Relaxed structures from a DFT study of an adlayer of SiH3 on Si-terminated hexagonal MoSi2(10-11)

They can include metastable forms and reference structures, such as a clean host or a free molecule. Learned potentials proposed many of the starting structures, and made any amorphous part.

A slab (H3Mo18Si43), relaxed in rev-vdW-DF2 with the first 27 atoms held:
64
Lattice="10.3614 0 0 -1.1248 10.3002 0 0 0 25" pbc="T T F"
Si 4.466 0.665 6
Si 9.451 2.389 6.018
Si 7.545 4.098 6
Si 2.169 5.822 6.018
Si 0.262 7.532 6
Si 5.248 9.255 6.018
Si 1.502 1.751 6.596
Si 4.58 5.184 6.596
Si 7.659 8.617 6.596
Si 7.383 1.099 7.139
Mo 5.476 2.832 7.148
Si 0.1 4.532 7.139
Mo 8.555 6.265 7.148
Si 3.179 7.965 7.139
Mo 1.273 9.699 7.148
Mo 9.818 0.487 7.717
Mo 2.536 3.92 7.717
Mo 5.614 7.354 7.717
Si 3.408 1.566 8.296
Mo 8.417 3.292 8.287
Si 6.487 4.999 8.296
Mo 1.134 6.726 8.287
Si -0.796 8.433 8.296
Mo 4.213 10.159 8.287
Si 0.491 2.657 8.839
Si 3.57 6.09 8.839
Si 6.649 9.524 8.839
Si 1.393 0.368 9.367
Si 6.36 2.099 9.431
Si 4.47 3.81 9.384
Si 9.439 5.536 9.42
Si 7.545 7.239 9.367
Si 2.172 8.975 9.415
Si 8.763 1.473 10.046
Si 1.48 4.905 10.074
Si 4.564 8.345 10.078
Mo 2.367 2.547 10.522
Mo 5.424 5.992 10.477
Mo 8.498 9.426 10.48
Si 4.267 0.853 10.647
Si 7.347 4.272 10.607
Si 0.062 7.686 10.559
Mo 9.777 3.624 11.136
Mo 6.705 0.182 11.159
Mo 2.491 7.06 11.164
Mo 8.347 6.501 11.6
Mo 1.026 9.872 11.589
Mo 5.316 3.101 11.695
Si 0.245 1.262 11.832
Si 3.349 4.701 11.831
Si 6.474 8.152 11.835
Si 7.745 2.349 12.2
Si 0.367 5.854 12.235
Si 3.446 9.247 12.218
Si 1.37 3.518 12.821
Si 6.342 5.352 12.819
Si 4.512 6.894 12.819
Si 9.372 8.584 12.814
Si 8.758 0.009 12.865
Si 2.624 1.534 12.994
H 5.53 3.431 13.494
Si 4.542 2.222 14.131
H 5.35 1.094 14.688
H 4.163 3.125 15.264

A slab (H3Mo18Si43), relaxed in rev-vdW-DF2 with the first 27 atoms held:
64
Lattice="10.3614 0 0 -1.1248 10.3002 0 0 0 25" pbc="T T F"
Si 4.466 0.665 6
Si 9.451 2.389 6.018
Si 7.545 4.098 6
Si 2.169 5.822 6.018
Si 0.262 7.532 6
Si 5.248 9.255 6.018
Si 1.502 1.751 6.596
Si 4.58 5.184 6.596
Si 7.659 8.617 6.596
Si 7.383 1.099 7.139
Mo 5.476 2.832 7.148
Si 0.1 4.532 7.139
Mo 8.555 6.265 7.148
Si 3.179 7.965 7.139
Mo 1.273 9.699 7.148
Mo 9.818 0.487 7.717
Mo 2.536 3.92 7.717
Mo 5.614 7.354 7.717
Si 3.408 1.566 8.296
Mo 8.417 3.292 8.287
Si 6.487 4.999 8.296
Mo 1.134 6.726 8.287
Si -0.796 8.433 8.296
Mo 4.213 10.159 8.287
Si 0.491 2.657 8.839
Si 3.57 6.09 8.839
Si 6.649 9.524 8.839
Si 1.381 0.362 9.397
Si 6.365 2.104 9.423
Si 4.47 3.801 9.381
Si 9.444 5.523 9.416
Si 7.551 7.235 9.367
Si 2.178 8.962 9.436
Si 8.778 1.486 10.07
Si 1.511 4.887 10.056
Si 4.58 8.341 10.063
Mo 2.35 2.525 10.51
Mo 5.405 5.991 10.495
Mo 8.526 9.429 10.476
Si 4.282 0.83 10.613
Si 7.35 4.273 10.583
Si 0.041 7.686 10.555
Mo 6.744 0.194 11.154
Mo 9.785 3.624 11.166
Mo 2.472 7.072 11.204
Mo 5.276 3.052 11.619
Mo 8.332 6.49 11.603
Mo 1.107 9.861 11.736
Si 0.316 1.268 11.823
Si 6.453 8.126 11.829
Si 3.385 4.723 11.868
Si 7.667 2.419 12.225
Si 0.347 5.775 12.164
Si 3.638 9.272 12.217
Si 8.799 0.085 12.83
Si 1.469 3.5 12.842
Si 6.303 5.187 12.835
Si 9.2 8.563 12.815
Si 3.253 1.952 12.892
Si 4.53 6.9 12.89
H 2.582 0.454 13.315
Si 1.559 7.951 13.457
H 0.562 7.066 14.209
H 2.501 8.304 14.583

A slab (H3Mo18Si43), relaxed in rev-vdW-DF2 with the first 27 atoms held:
64
Lattice="10.3614 0 0 -1.1248 10.3002 0 0 0 25" pbc="T T F"
Si 4.466 0.665 6
Si 9.451 2.389 6.018
Si 7.545 4.098 6
Si 2.169 5.822 6.018
Si 0.262 7.532 6
Si 5.248 9.255 6.018
Si 1.502 1.751 6.596
Si 4.58 5.184 6.596
Si 7.659 8.617 6.596
Si 7.383 1.099 7.139
Mo 5.476 2.832 7.148
Si 0.1 4.532 7.139
Mo 8.555 6.265 7.148
Si 3.179 7.965 7.139
Mo 1.273 9.699 7.148
Mo 9.818 0.487 7.717
Mo 2.536 3.92 7.717
Mo 5.614 7.354 7.717
Si 3.408 1.566 8.296
Mo 8.417 3.292 8.287
Si 6.487 4.999 8.296
Mo 1.134 6.726 8.287
Si -0.796 8.433 8.296
Mo 4.213 10.159 8.287
Si 0.491 2.657 8.839
Si 3.57 6.09 8.839
Si 6.649 9.524 8.839
Si 1.395 0.362 9.375
Si 6.37 2.109 9.422
Si 4.473 3.809 9.373
Si 9.442 5.542 9.43
Si 7.547 7.24 9.365
Si 2.149 8.954 9.442
Si 8.774 1.486 10.081
Si 1.502 4.899 10.065
Si 4.56 8.356 10.099
Mo 2.341 2.541 10.472
Mo 5.397 5.999 10.499
Mo 8.509 9.429 10.467
Si 4.277 0.843 10.566
Si 7.351 4.276 10.578
Si 0.072 7.693 10.623
Mo 6.708 0.215 11.159
Mo 9.791 3.621 11.184
Mo 2.519 7.024 11.254
Mo 5.269 3.04 11.609
Mo 8.319 6.495 11.585
Mo 1.057 9.914 11.627
Si 0.324 1.271 11.831
Si 3.382 4.658 11.797
Si 6.494 8.185 11.824
Si 7.671 2.421 12.235
Si 3.479 9.369 12.239
Si 0.305 5.792 12.289
Si 8.754 0.047 12.828
Si 3.242 1.723 12.822
Si 1.508 3.411 12.821
Si 6.342 5.127 12.825
Si 9.307 8.61 12.82
Si 4.702 6.94 12.879
Si 2.148 6.832 13.755
H 0.529 6.153 13.872
H 2.585 5.7 14.631
H 1.842 8.009 14.63

A slab (H3Mo18Si43), relaxed in rev-vdW-DF2 with the first 27 atoms held:
64
Lattice="10.3614 0 0 -1.1248 10.3002 0 0 0 25" pbc="T T F"
Si 4.466 0.665 6
Si 9.451 2.389 6.018
Si 7.545 4.098 6
Si 2.169 5.822 6.018
Si 0.262 7.532 6
Si 5.248 9.255 6.018
Si 1.502 1.751 6.596
Si 4.58 5.184 6.596
Si 7.659 8.617 6.596
Si 7.383 1.099 7.139
Mo 5.476 2.832 7.148
Si 0.1 4.532 7.139
Mo 8.555 6.265 7.148
Si 3.179 7.965 7.139
Mo 1.273 9.699 7.148
Mo 9.818 0.487 7.717
Mo 2.536 3.92 7.717
Mo 5.614 7.354 7.717
Si 3.408 1.566 8.296
Mo 8.417 3.292 8.287
Si 6.487 4.999 8.296
Mo 1.134 6.726 8.287
Si -0.796 8.433 8.296
Mo 4.213 10.159 8.287
Si 0.491 2.657 8.839
Si 3.57 6.09 8.839
Si 6.649 9.524 8.839
Si 1.388 0.372 9.374
Si 6.362 2.09 9.425
Si 4.468 3.807 9.382
Si 9.451 5.542 9.428
Si 7.545 7.238 9.379
Si 2.161 8.978 9.424
Si 8.773 1.477 10.083
Si 1.486 4.906 10.075
Si 4.564 8.349 10.068
Mo 2.34 2.552 10.478
Si 7.377 4.246 10.53
Mo 5.41 5.985 10.536
Mo 8.504 9.425 10.477
Si 4.278 0.829 10.589
Si 0.067 7.706 10.582
Mo 2.479 7.064 11.15
Mo 6.707 0.193 11.18
Mo 9.792 3.623 11.186
Mo 5.267 3.035 11.617
Mo 8.353 6.481 11.614
Mo 1.06 9.918 11.609
Si 0.319 1.273 11.828
Si 3.37 4.691 11.823
Si 6.48 8.143 11.838
Si 7.68 2.386 12.232
Si 0.396 5.844 12.226
Si 3.45 9.255 12.243
Si 6.503 5.02 12.725
Si 8.773 0.005 12.834
Si 3.227 1.723 12.817
Si 1.51 3.445 12.84
Si 4.5 6.97 12.759
Si 9.396 8.606 12.823
Si 4.596 6.385 15.055
H 4.286 4.954 15.333
H 5.917 6.756 15.642
H 3.531 7.245 15.66

A slab (H6Mo18Si44), relaxed in rev-vdW-DF2 with the first 27 atoms held:
68
Lattice="10.3614 0 0 -1.1248 10.3002 0 0 0 25" pbc="T T F"
Si 4.466 0.665 6
Si 9.451 2.389 6.018
Si 7.545 4.098 6
Si 2.169 5.822 6.018
Si 0.262 7.532 6
Si 5.248 9.255 6.018
Si 1.502 1.751 6.596
Si 4.58 5.184 6.596
Si 7.659 8.617 6.596
Si 7.383 1.099 7.139
Mo 5.476 2.832 7.148
Si 0.1 4.532 7.139
Mo 8.555 6.265 7.148
Si 3.179 7.965 7.139
Mo 1.273 9.699 7.148
Mo 9.818 0.487 7.717
Mo 2.536 3.92 7.717
Mo 5.614 7.354 7.717
Si 3.408 1.566 8.296
Mo 8.417 3.292 8.287
Si 6.487 4.999 8.296
Mo 1.134 6.726 8.287
Si -0.796 8.433 8.296
Mo 4.213 10.159 8.287
Si 0.491 2.657 8.839
Si 3.57 6.09 8.839
Si 6.649 9.524 8.839
Si 1.394 0.363 9.364
Si 6.365 2.098 9.416
Si 4.467 3.801 9.377
Si 9.454 5.526 9.408
Si 7.541 7.238 9.373
Si 2.171 8.967 9.406
Si 8.768 1.454 10.013
Si 1.499 4.898 10.041
Si 4.561 8.335 10.069
Mo 2.372 2.544 10.529
Mo 5.449 5.976 10.517
Mo 8.499 9.405 10.497
Si 4.267 0.832 10.608
Si 7.346 4.288 10.634
Si 0.063 7.68 10.582
Mo 6.702 0.179 11.139
Mo 9.785 3.621 11.093
Mo 2.495 7.049 11.14
Mo 1.04 9.883 11.586
Mo 5.325 3.029 11.697
Mo 8.399 6.516 11.698
Si 0.23 1.276 11.826
Si 6.437 8.137 11.827
Si 3.33 4.674 11.854
Si 7.78 2.357 12.154
Si 0.454 5.788 12.194
Si 3.443 9.285 12.22
Si 1.313 3.504 12.845
Si 4.431 6.981 12.817
Si -0.959 8.853 12.848
Si 8.685 0.044 12.855
Si 2.609 1.552 12.978
Si 5.81 5.101 12.962
H 8.794 7.318 13.292
H 5.899 2.54 13.373
Si 7.829 5.543 14.015
Si 4.502 2.148 14.168
H 8.396 4.241 14.509
H 5.074 0.932 14.832
H 4.33 3.222 15.193
H 7.676 6.439 15.207

A slab (H6Mo18Si44), relaxed in rev-vdW-DF2 with the first 27 atoms held:
68
Lattice="10.3614 0 0 -1.1248 10.3002 0 0 0 25" pbc="T T F"
Si 4.466 0.665 6
Si 9.451 2.389 6.018
Si 7.545 4.098 6
Si 2.169 5.822 6.018
Si 0.262 7.532 6
Si 5.248 9.255 6.018
Si 1.502 1.751 6.596
Si 4.58 5.184 6.596
Si 7.659 8.617 6.596
Si 7.383 1.099 7.139
Mo 5.476 2.832 7.148
Si 0.1 4.532 7.139
Mo 8.555 6.265 7.148
Si 3.179 7.965 7.139
Mo 1.273 9.699 7.148
Mo 9.818 0.487 7.717
Mo 2.536 3.92 7.717
Mo 5.614 7.354 7.717
Si 3.408 1.566 8.296
Mo 8.417 3.292 8.287
Si 6.487 4.999 8.296
Mo 1.134 6.726 8.287
Si -0.796 8.433 8.296
Mo 4.213 10.159 8.287
Si 0.491 2.657 8.839
Si 3.57 6.09 8.839
Si 6.649 9.524 8.839
Si 1.383 0.359 9.388
Si 6.377 2.11 9.408
Si 4.472 3.794 9.375
Si 9.436 5.519 9.419
Si 7.545 7.236 9.379
Si 2.182 8.954 9.421
Si 1.504 4.874 10.005
Si 8.778 1.483 10.061
Si 4.582 8.335 10.065
Mo 2.344 2.519 10.521
Mo 5.432 5.98 10.537
Mo 8.525 9.425 10.47
Si 4.279 0.811 10.576
Si 7.344 4.287 10.628
Si 0.043 7.685 10.555
Mo 6.744 0.19 11.147
Mo 9.782 3.612 11.148
Mo 2.476 7.069 11.169
Mo 5.242 3.008 11.604
Mo 8.416 6.527 11.693
Mo 1.119 9.863 11.74
Si 0.309 1.266 11.817
Si 3.297 4.699 11.845
Si 6.456 8.121 11.821
Si 0.437 5.731 12.123
Si 7.659 2.418 12.211
Si 3.646 9.318 12.236
Si 8.763 0.097 12.819
Si 9.283 8.699 12.785
Si 3.229 1.911 12.881
Si 1.435 3.471 12.884
Si 4.41 6.967 12.867
Si 5.703 5.002 12.975
H 2.53 0.44 13.338
Si 1.57 7.928 13.422
H 8.774 6.449 13.511
H 0.523 7.057 14.132
Si 7.571 5.62 14.203
H 2.474 8.235 14.589
H 8.28 4.438 14.782
H 7.265 6.602 15.287

A slab (H6Mo18Si44), relaxed in rev-vdW-DF2 with the first 27 atoms held:
68
Lattice="10.3614 0 0 -1.1248 10.3002 0 0 0 25" pbc="T T F"
Si 4.466 0.665 6
Si 9.451 2.389 6.018
Si 7.545 4.098 6
Si 2.169 5.822 6.018
Si 0.262 7.532 6
Si 5.248 9.255 6.018
Si 1.502 1.751 6.596
Si 4.58 5.184 6.596
Si 7.659 8.617 6.596
Si 7.383 1.099 7.139
Mo 5.476 2.832 7.148
Si 0.1 4.532 7.139
Mo 8.555 6.265 7.148
Si 3.179 7.965 7.139
Mo 1.273 9.699 7.148
Mo 9.818 0.487 7.717
Mo 2.536 3.92 7.717
Mo 5.614 7.354 7.717
Si 3.408 1.566 8.296
Mo 8.417 3.292 8.287
Si 6.487 4.999 8.296
Mo 1.134 6.726 8.287
Si -0.796 8.433 8.296
Mo 4.213 10.159 8.287
Si 0.491 2.657 8.839
Si 3.57 6.09 8.839
Si 6.649 9.524 8.839
Si 1.389 0.369 9.387
Si 6.371 2.091 9.405
Si 4.471 3.8 9.365
Si 9.45 5.519 9.434
Si 7.545 7.223 9.384
Si 2.166 8.968 9.417
Si 1.492 4.9 10.046
Si 4.581 8.337 10.032
Si 8.79 1.454 10.051
Mo 2.336 2.552 10.493
Mo 5.443 5.984 10.484
Mo 8.53 9.387 10.545
Si 4.27 0.831 10.578
Si 7.323 4.238 10.558
Si 0.075 7.729 10.617
Mo 6.71 0.177 11.125
Mo 2.538 7.058 11.131
Mo 9.772 3.625 11.251
Mo 5.258 3.039 11.604
Mo 8.349 6.388 11.701
Mo 1.126 9.955 11.695
Si 0.266 1.246 11.841
Si 3.331 4.692 11.821
Si 6.424 8.127 11.832
Si 7.629 2.319 12.17
Si 0.54 5.925 12.191
Si 3.542 9.257 12.183
Si 3.258 1.874 12.806
Si 4.523 6.982 12.832
Si 8.662 0.081 12.857
Si 1.456 3.462 12.876
Si 5.857 5.06 12.868
Si 8.801 8.407 13.029
H 7.411 5.708 13.222
H 2.445 0.018 13.485
Si 9.105 4.538 13.516
Si 0.375 9.062 14.135
H 8.012 3.91 14.363
H -0.272 4.994 14.569
H 1.191 7.923 14.659
H 0.03 9.954 15.288

A slab (H6Mo18Si44), relaxed in rev-vdW-DF2 with the first 27 atoms held:
68
Lattice="10.3614 0 0 -1.1248 10.3002 0 0 0 25" pbc="T T F"
Si 4.466 0.665 6
Si 9.451 2.389 6.018
Si 7.545 4.098 6
Si 2.169 5.822 6.018
Si 0.262 7.532 6
Si 5.248 9.255 6.018
Si 1.502 1.751 6.596
Si 4.58 5.184 6.596
Si 7.659 8.617 6.596
Si 7.383 1.099 7.139
Mo 5.476 2.832 7.148
Si 0.1 4.532 7.139
Mo 8.555 6.265 7.148
Si 3.179 7.965 7.139
Mo 1.273 9.699 7.148
Mo 9.818 0.487 7.717
Mo 2.536 3.92 7.717
Mo 5.614 7.354 7.717
Si 3.408 1.566 8.296
Mo 8.417 3.292 8.287
Si 6.487 4.999 8.296
Mo 1.134 6.726 8.287
Si -0.796 8.433 8.296
Mo 4.213 10.159 8.287
Si 0.491 2.657 8.839
Si 3.57 6.09 8.839
Si 6.649 9.524 8.839
Si 1.398 0.363 9.355
Si 6.36 2.095 9.417
Si 4.47 3.803 9.379
Si 9.454 5.532 9.411
Si 7.525 7.234 9.369
Si 2.174 8.953 9.408
Si 8.766 1.444 10.01
Si 1.512 4.885 10.015
Si 4.575 8.343 10.083
Mo 2.373 2.54 10.532
Mo 5.45 5.977 10.487
Mo 8.501 9.396 10.538
Si 4.27 0.84 10.61
Si 7.357 4.266 10.576
Si 0.056 7.688 10.603
Mo 6.696 0.193 11.139
Mo 9.786 3.62 11.103
Mo 2.51 7.038 11.167
Mo 1.024 9.901 11.576
Mo 5.346 3.062 11.706
Mo 8.352 6.446 11.661
Si 0.218 1.281 11.794
Si 3.324 4.651 11.836
Si 6.499 8.173 11.871
Si 7.786 2.379 12.163
Si 0.422 5.748 12.15
Si 3.425 9.303 12.218
Si 5.978 5.167 12.841
Si 4.551 7.017 12.793
Si 8.641 0.09 12.871
Si 1.326 3.494 12.856
Si 2.601 1.54 12.993
Si -0.931 8.999 12.969
H 7.52 5.608 13.17
H 5.825 2.571 13.434
Si 9.323 6.937 14.012
Si 4.465 2.172 14.214
H 0.384 6.737 14.489
H 5.043 0.977 14.908
H 4.256 3.265 15.209
H 8.44 6.609 15.176

A slab (H6Mo18Si44), relaxed in rev-vdW-DF2 with the first 27 atoms held:
68
Lattice="10.3614 0 0 -1.1248 10.3002 0 0 0 25" pbc="T T F"
Si 4.466 0.665 6
Si 9.451 2.389 6.018
Si 7.545 4.098 6
Si 2.169 5.822 6.018
Si 0.262 7.532 6
Si 5.248 9.255 6.018
Si 1.502 1.751 6.596
Si 4.58 5.184 6.596
Si 7.659 8.617 6.596
Si 7.383 1.099 7.139
Mo 5.476 2.832 7.148
Si 0.1 4.532 7.139
Mo 8.555 6.265 7.148
Si 3.179 7.965 7.139
Mo 1.273 9.699 7.148
Mo 9.818 0.487 7.717
Mo 2.536 3.92 7.717
Mo 5.614 7.354 7.717
Si 3.408 1.566 8.296
Mo 8.417 3.292 8.287
Si 6.487 4.999 8.296
Mo 1.134 6.726 8.287
Si -0.796 8.433 8.296
Mo 4.213 10.159 8.287
Si 0.491 2.657 8.839
Si 3.57 6.09 8.839
Si 6.649 9.524 8.839
Si 1.394 0.362 9.367
Si 6.377 2.112 9.404
Si 4.473 3.803 9.368
Si 9.444 5.531 9.423
Si 7.543 7.248 9.357
Si 2.148 8.949 9.433
Si 1.499 4.891 10.031
Si 8.773 1.481 10.072
Si 4.553 8.347 10.087
Si 4.269 0.818 10.541
Mo 2.343 2.538 10.477
Mo 5.424 5.998 10.534
Mo 8.513 9.42 10.478
Si 7.335 4.286 10.623
Si 0.07 7.695 10.635
Mo 6.7 0.216 11.148
Mo 9.782 3.615 11.161
Mo 2.509 7.017 11.23
Mo 5.24 3.002 11.589
Mo 1.077 9.921 11.614
Mo 8.352 6.545 11.655
Si 0.329 1.286 11.83
Si 3.316 4.636 11.797
Si 6.436 8.172 11.815
Si 7.66 2.4 12.218
Si 0.345 5.746 12.244
Si 3.486 9.384 12.258
Si 8.684 0.079 12.808
Si 3.229 1.709 12.815
Si -0.964 8.893 12.847
Si 1.49 3.4 12.854
Si 4.584 7.014 12.865
Si 5.771 4.955 13.003
H 8.711 7.292 13.274
Si 2.12 6.832 13.735
H 0.473 6.172 13.814
Si 7.75 5.667 14.022
H 8.531 4.535 14.621
H 2.499 5.683 14.616
H 1.798 8.009 14.603
H 7.45 6.622 15.138

A slab (H6Mo18Si44), relaxed in rev-vdW-DF2 with the first 27 atoms held:
68
Lattice="10.3614 0 0 -1.1248 10.3002 0 0 0 25" pbc="T T F"
Si 4.466 0.665 6
Si 9.451 2.389 6.018
Si 7.545 4.098 6
Si 2.169 5.822 6.018
Si 0.262 7.532 6
Si 5.248 9.255 6.018
Si 1.502 1.751 6.596
Si 4.58 5.184 6.596
Si 7.659 8.617 6.596
Si 7.383 1.099 7.139
Mo 5.476 2.832 7.148
Si 0.1 4.532 7.139
Mo 8.555 6.265 7.148
Si 3.179 7.965 7.139
Mo 1.273 9.699 7.148
Mo 9.818 0.487 7.717
Mo 2.536 3.92 7.717
Mo 5.614 7.354 7.717
Si 3.408 1.566 8.296
Mo 8.417 3.292 8.287
Si 6.487 4.999 8.296
Mo 1.134 6.726 8.287
Si -0.796 8.433 8.296
Mo 4.213 10.159 8.287
Si 0.491 2.657 8.839
Si 3.57 6.09 8.839
Si 6.649 9.524 8.839
Si 1.383 0.376 9.378
Si 6.358 2.085 9.413
Si 4.467 3.804 9.376
Si 9.459 5.544 9.409
Si 7.546 7.235 9.371
Si 2.168 8.968 9.418
Si 4.563 8.342 10.04
Si 8.769 1.466 10.071
Si 1.482 4.898 10.058
Mo 2.345 2.542 10.488
Si 7.368 4.228 10.504
Mo 5.406 5.986 10.543
Mo 8.528 9.413 10.522
Si 4.272 0.826 10.611
Si 0.06 7.721 10.627
Mo 6.699 0.192 11.138
Mo 2.477 7.059 11.118
Mo 9.78 3.623 11.172
Mo 5.277 3.046 11.609
Mo 8.328 6.437 11.589
Mo 1.112 9.957 11.69
Si 0.271 1.255 11.843
Si 3.36 4.706 11.807
Si 6.422 8.133 11.854
Si 7.672 2.394 12.226
Si 0.388 5.824 12.199
Si 3.523 9.194 12.212
Si 6.511 4.995 12.711
Si 8.647 0.063 12.825
Si 1.422 3.488 12.817
Si 4.464 6.958 12.795
Si 3.269 2.031 12.857
Si 8.808 8.398 13.013
H 2.695 0.473 13.271
Si 0.463 9.043 14.014
H 1.119 7.827 14.603
Si 4.582 6.312 15.067
H 0.224 9.991 15.153
H 4.276 4.871 15.3
H 5.918 6.655 15.64
H 3.537 7.15 15.734

A slab (H6Mo18Si44), relaxed in rev-vdW-DF2 with the first 27 atoms held:
68
Lattice="10.3614 0 0 -1.1248 10.3002 0 0 0 25" pbc="T T F"
Si 4.466 0.665 6
Si 9.451 2.389 6.018
Si 7.545 4.098 6
Si 2.169 5.822 6.018
Si 0.262 7.532 6
Si 5.248 9.255 6.018
Si 1.502 1.751 6.596
Si 4.58 5.184 6.596
Si 7.659 8.617 6.596
Si 7.383 1.099 7.139
Mo 5.476 2.832 7.148
Si 0.1 4.532 7.139
Mo 8.555 6.265 7.148
Si 3.179 7.965 7.139
Mo 1.273 9.699 7.148
Mo 9.818 0.487 7.717
Mo 2.536 3.92 7.717
Mo 5.614 7.354 7.717
Si 3.408 1.566 8.296
Mo 8.417 3.292 8.287
Si 6.487 4.999 8.296
Mo 1.134 6.726 8.287
Si -0.796 8.433 8.296
Mo 4.213 10.159 8.287
Si 0.491 2.657 8.839
Si 3.57 6.09 8.839
Si 6.649 9.524 8.839
Si 1.383 0.37 9.368
Si 6.371 2.094 9.407
Si 4.472 3.792 9.365
Si 9.441 5.53 9.421
Si 7.546 7.234 9.383
Si 2.163 8.974 9.418
Si 1.486 4.886 10.022
Si 4.585 8.315 10.017
Si 8.773 1.478 10.074
Mo 2.341 2.534 10.499
Mo 5.449 5.967 10.531
Mo 8.523 9.415 10.484
Si 4.268 0.776 10.605
Si 7.345 4.272 10.617
Si 0.072 7.712 10.574
Mo 6.73 0.18 11.149
Mo 2.502 7.063 11.104
Mo 9.781 3.627 11.154
Mo 5.22 2.999 11.588
Mo 1.057 9.929 11.63
Mo 8.424 6.504 11.709
Si 0.318 1.31 11.833
Si 3.295 4.7 11.831
Si 6.392 8.086 11.838
Si 7.64 2.429 12.212
Si 0.5 5.844 12.166
Si 3.556 9.157 12.252
Si 8.744 0.139 12.793
Si 9.081 8.614 12.842
Si 3.168 1.944 12.859
Si 1.407 3.523 12.868
Si 4.393 6.891 12.852
Si 5.682 4.952 12.981
H 0.252 9.049 13.151
H 8.893 6.016 13.436
Si 2.535 10.171 14.067
Si 7.533 5.607 14.21
H 4.648 0.64 14.891
H 8.123 4.422 14.913
H 1.662 9.404 15.008
H 7.303 6.699 15.202

A slab (H9Mo18Si45), relaxed in rev-vdW-DF2 with the first 27 atoms held:
72
Lattice="10.3614 0 0 -1.1248 10.3002 0 0 0 25" pbc="T T F"
Si 4.466 0.665 6
Si 9.451 2.389 6.018
Si 7.545 4.098 6
Si 2.169 5.822 6.018
Si 0.262 7.532 6
Si 5.248 9.255 6.018
Si 1.502 1.751 6.596
Si 4.58 5.184 6.596
Si 7.659 8.617 6.596
Si 7.383 1.099 7.139
Mo 5.476 2.832 7.148
Si 0.1 4.532 7.139
Mo 8.555 6.265 7.148
Si 3.179 7.965 7.139
Mo 1.273 9.699 7.148
Mo 9.818 0.487 7.717
Mo 2.536 3.92 7.717
Mo 5.614 7.354 7.717
Si 3.408 1.566 8.296
Mo 8.417 3.292 8.287
Si 6.487 4.999 8.296
Mo 1.134 6.726 8.287
Si -0.796 8.433 8.296
Mo 4.213 10.159 8.287
Si 0.491 2.657 8.839
Si 3.57 6.09 8.839
Si 6.649 9.524 8.839
Si 1.388 0.361 9.377
Si 6.376 2.096 9.407
Si 4.467 3.795 9.377
Si 9.455 5.529 9.407
Si 7.546 7.228 9.377
Si 2.173 8.962 9.407
Si 8.789 1.451 10.015
Si 1.506 4.884 10.015
Si 4.585 8.317 10.015
Mo 2.375 2.533 10.523
Mo 5.453 5.966 10.524
Mo 8.532 9.4 10.524
Si 4.27 0.834 10.612
Si 7.349 4.267 10.613
Si 0.066 7.701 10.612
Mo 6.717 0.173 11.104
Mo 9.796 3.606 11.105
Mo 2.513 7.04 11.105
Mo 5.33 3.008 11.696
Mo 8.409 6.441 11.696
Mo 1.127 9.875 11.696
Si 0.235 1.23 11.85
Si 3.313 4.664 11.85
Si 6.392 8.097 11.85
Si 7.789 2.387 12.149
Si 0.506 5.82 12.149
Si 3.585 9.254 12.149
Si 8.582 0.096 12.857
Si 2.668 1.653 12.936
Si 1.3 3.53 12.857
Si 5.746 5.086 12.936
Si 4.379 6.963 12.857
Si 8.825 8.52 12.936
H 5.965 2.513 13.351
H 9.041 5.947 13.353
H 1.759 9.38 13.352
Si 4.568 2.094 14.155
Si 7.645 5.526 14.156
Si 0.363 8.96 14.156
H 5.096 0.817 14.741
H 8.174 4.25 14.741
H 0.891 7.684 14.742
H 4.441 3.116 15.237
H 7.518 6.549 15.238
H 0.236 9.984 15.237

A slab (H9Mo18Si45), relaxed in rev-vdW-DF2 with the first 27 atoms held:
72
Lattice="10.3614 0 0 -1.1248 10.3002 0 0 0 25" pbc="T T F"
Si 4.466 0.665 6
Si 9.451 2.389 6.018
Si 7.545 4.098 6
Si 2.169 5.822 6.018
Si 0.262 7.532 6
Si 5.248 9.255 6.018
Si 1.502 1.751 6.596
Si 4.58 5.184 6.596
Si 7.659 8.617 6.596
Si 7.383 1.099 7.139
Mo 5.476 2.832 7.148
Si 0.1 4.532 7.139
Mo 8.555 6.265 7.148
Si 3.179 7.965 7.139
Mo 1.273 9.699 7.148
Mo 9.818 0.487 7.717
Mo 2.536 3.92 7.717
Mo 5.614 7.354 7.717
Si 3.408 1.566 8.296
Mo 8.417 3.292 8.287
Si 6.487 4.999 8.296
Mo 1.134 6.726 8.287
Si -0.796 8.433 8.296
Mo 4.213 10.159 8.287
Si 0.491 2.657 8.839
Si 3.57 6.09 8.839
Si 6.649 9.524 8.839
Si 1.398 0.353 9.365
Si 6.369 2.109 9.41
Si 4.468 3.8 9.38
Si 9.448 5.528 9.406
Si 7.54 7.241 9.354
Si 2.165 8.95 9.419
Si 8.777 1.464 10.016
Si 1.511 4.878 10.02
Si 4.558 8.345 10.079
Mo 2.378 2.521 10.52
Mo 5.426 5.993 10.534
Mo 8.505 9.411 10.485
Si 4.271 0.827 10.587
Si 7.337 4.292 10.622
Si 0.068 7.675 10.601
Mo 6.71 0.203 11.116
Mo 9.79 3.623 11.112
Mo 2.515 7.006 11.226
Mo 1.051 9.869 11.595
Mo 5.33 3.026 11.701
Mo 8.359 6.535 11.655
Si 0.239 1.263 11.832
Si 3.312 4.61 11.805
Si 6.452 8.184 11.801
Si 7.785 2.367 12.159
Si 0.347 5.766 12.221
Si 3.484 9.376 12.247
Si 1.351 3.469 12.819
Si 9.377 8.843 12.831
Si 8.674 0.061 12.858
Si 4.572 7.074 12.859
Si 2.619 1.527 12.983
Si 5.858 5.091 12.952
H 8.689 7.271 13.28
H 5.885 2.521 13.383
Si 2.124 6.832 13.731
H 0.477 6.194 13.803
Si 7.836 5.608 14.024
Si 4.491 2.165 14.183
H 8.54 4.386 14.54
H 2.497 5.673 14.605
H 1.835 8.012 14.609
H 5.063 0.97 14.886
H 4.296 3.263 15.178
H 7.618 6.524 15.19
